Relaxed surfaces of ZrCu2As2 (P-3m1)

Miller indices refer to the conventional cell with roughly a = 3.9 Å, c = 6.4 Å. A slab's termination, or an adsorbate's site, needn't be the most stable one. Unless it was free, the lattice is the bulk crystal's, which may come from another functional.

A (01-11) slab with OH added as an adsorbate (12 As, 12 Cu, 1 H, 1 O and 6 Zr atoms), relaxed in RPBE with the first 16 atoms held:
32
Lattice="2.0065 7.2962 0 -8.026 0 0 0 0 23.002" pbc="T T F"
As -4.013 5.582 6.655
As 0 5.582 6.655
Cu -6.019 4.376 7.107
Cu -2.006 4.376 7.107
As -6.02 1.937 7.334
As -2.007 1.937 7.334
Zr -4.012 0.031 7.461
Zr 0.001 0.031 7.461
Cu -4.013 3.078 8.097
Cu 0 3.078 8.097
Cu -4.01 5.797 9.133
Cu 0.003 5.797 9.133
As -6.018 6.955 10.059
As -2.005 6.955 10.059
Zr -6.019 1.655 10.251
Zr -2.006 1.655 10.251
As 0.009 3.603 10.484
As -4.015 3.658 10.457
Cu -1.96 4.744 11.399
Cu -6.06 4.78 11.425
Cu -3.995 0.127 12.396
Cu -0.013 0.279 12.393
As -2.056 1.341 13.115
As -5.966 1.355 13.087
Zr -4.009 3.275 13.066
Cu -4.04 6.228 13.26
Cu 0.026 6.19 13.409
Zr 0.005 3.215 13.482
As -5.975 5.064 13.899
As -2.047 5.093 13.856
O -0.017 2.77 15.373
H -0.215 2.107 16.045

A (01-11) slab (12 As, 12 Cu and 6 Zr atoms), relaxed in RPBE with the first 16 atoms held:
30
Lattice="2.0065 7.2962 0 -8.026 0 0 0 0 23.002" pbc="T T F"
As -4.013 5.582 6.655
As 0 5.582 6.655
Cu -6.019 4.376 7.107
Cu -2.006 4.376 7.107
As -6.02 1.937 7.334
As -2.007 1.937 7.334
Zr -4.012 0.031 7.461
Zr 0.001 0.031 7.461
Cu -4.013 3.078 8.097
Cu 0 3.078 8.097
Cu -4.01 5.797 9.133
Cu 0.003 5.797 9.133
As -6.018 6.955 10.059
As -2.005 6.955 10.059
Zr -6.019 1.655 10.251
Zr -2.006 1.655 10.251
As -4.012 3.651 10.442
As 0.002 3.653 10.441
Cu -6.015 4.815 11.366
Cu -2.006 4.813 11.363
Cu -4.012 0.231 12.405
Cu 0 0.236 12.403
Zr -4.011 3.28 13.04
Zr 0.001 3.282 13.039
As -6.019 1.375 13.167
As -2.005 1.376 13.168
Cu -4.013 6.229 13.382
Cu 0.004 6.232 13.393
As -6.018 5.023 13.845
As -2.004 5.027 13.841

A (01-11) slab with H2O added as an adsorbate (12 As, 12 Cu, 2 H, 1 O and 6 Zr atoms), relaxed in RPBE with the first 16 atoms held:
33
Lattice="2.0065 7.2962 0 -8.026 0 0 0 0 23.002" pbc="T T F"
As -4.013 5.582 6.655
As 0 5.582 6.655
Cu -6.019 4.376 7.107
Cu -2.006 4.376 7.107
As -6.02 1.937 7.334
As -2.007 1.937 7.334
Zr -4.012 0.031 7.461
Zr 0.001 0.031 7.461
Cu -4.013 3.078 8.097
Cu 0 3.078 8.097
Cu -4.01 5.797 9.133
Cu 0.003 5.797 9.133
As -6.018 6.955 10.059
As -2.005 6.955 10.059
Zr -6.019 1.655 10.251
Zr -2.006 1.655 10.251
As -4.019 3.659 10.446
As 0.005 3.632 10.452
Cu -6.046 4.8 11.384
Cu -1.981 4.777 11.361
Cu -4.012 0.199 12.391
Cu -0.006 0.28 12.389
Zr -4.013 3.292 13.037
As -5.994 1.373 13.145
Zr -0.007 3.305 13.141
As -2.036 1.366 13.157
Cu -4.031 6.244 13.369
Cu 0.016 6.237 13.415
As -2.02 5.063 13.83
As -6.007 5.039 13.864
O -0.01 2.651 15.549
H -0.772 2.046 15.631
H -7.253 2.075 15.641
